Relaxed structures: SrFI on TiNBr

In the stack, the two sheets are strained by up to about 3% to share a cell.

The stack (Br16F12I12N16Sr12Ti16), relaxed in r2SCAN+rVV10:
84
Lattice="8.4755 0 0 -3.7277 12.496 0 0 0 29.209" pbc="T T F"
Br 6.654 0.781 7.003
Br 3.01 2.343 7.004
Br -0.636 3.905 7.004
Br 4.196 5.467 7.003
Br 0.552 7.029 7.003
Br 5.384 8.591 7.004
Br 1.738 10.153 7.004
Br -1.906 11.715 7.003
Ti 2.415 0.78 8.991
Ti 7.247 2.345 8.991
Ti 3.603 3.902 8.99
Ti -0.041 5.468 8.99
Ti 4.789 7.028 8.99
Ti 1.145 8.594 8.99
Ti -2.499 10.151 8.99
Ti 2.333 11.717 8.991
N 4.238 0.001 9.384
N 0.593 1.561 9.385
N 5.425 3.124 9.386
N 1.78 4.684 9.381
N -1.864 6.248 9.385
N 2.968 7.811 9.381
N -0.677 9.372 9.384
N 4.155 10.935 9.385
N 6.654 0.781 10.096
N 3.009 2.343 10.096
N -0.636 3.906 10.096
N 4.196 5.467 10.095
N 0.552 7.03 10.095
N 5.383 8.59 10.096
N 1.739 10.153 10.095
N -1.906 11.715 10.096
Ti 0 0 10.492
Ti 4.832 1.561 10.491
Ti 1.187 3.125 10.489
Ti 6.018 4.687 10.492
Ti 2.374 6.248 10.485
Ti -1.27 7.809 10.49
Ti 3.561 9.371 10.488
Ti -0.084 10.934 10.489
Br 4.241 0 12.481
Br 0.592 1.564 12.486
Br 5.422 3.122 12.484
Br 1.775 4.688 12.47
Br -1.864 6.25 12.484
Br 2.968 7.804 12.468
Br -0.672 9.377 12.475
Br 4.156 10.931 12.486
I 2.426 0.168 16.198
I 6.666 0.173 16.193
I 2.605 4.333 16.213
I 6.841 4.335 16.199
I -1.474 8.497 16.208
I 2.767 8.507 16.217
Sr 0.395 2.252 17.859
Sr 4.633 2.252 17.86
Sr 0.564 6.418 17.861
Sr 4.803 6.418 17.861
Sr 0.735 10.584 17.86
Sr 4.973 10.584 17.86
F 0.309 0.17 19.213
F 4.548 0.17 19.213
F 2.514 2.252 19.206
F 6.751 2.253 19.205
F 0.48 4.335 19.213
F 4.719 4.335 19.213
F -1.554 6.418 19.206
F 2.684 6.418 19.206
F 0.649 8.501 19.213
F 4.888 8.501 19.214
F -1.384 10.583 19.205
F 2.854 10.584 19.206
Sr 2.429 0.17 20.559
Sr 6.667 0.17 20.559
Sr 2.599 4.335 20.558
Sr 6.837 4.335 20.559
Sr -1.469 8.501 20.559
Sr 2.769 8.501 20.558
I 0.395 2.253 22.214
I 4.633 2.253 22.214
I 0.565 6.418 22.214
I 4.803 6.418 22.214
I 0.735 10.583 22.214
I 4.973 10.583 22.214
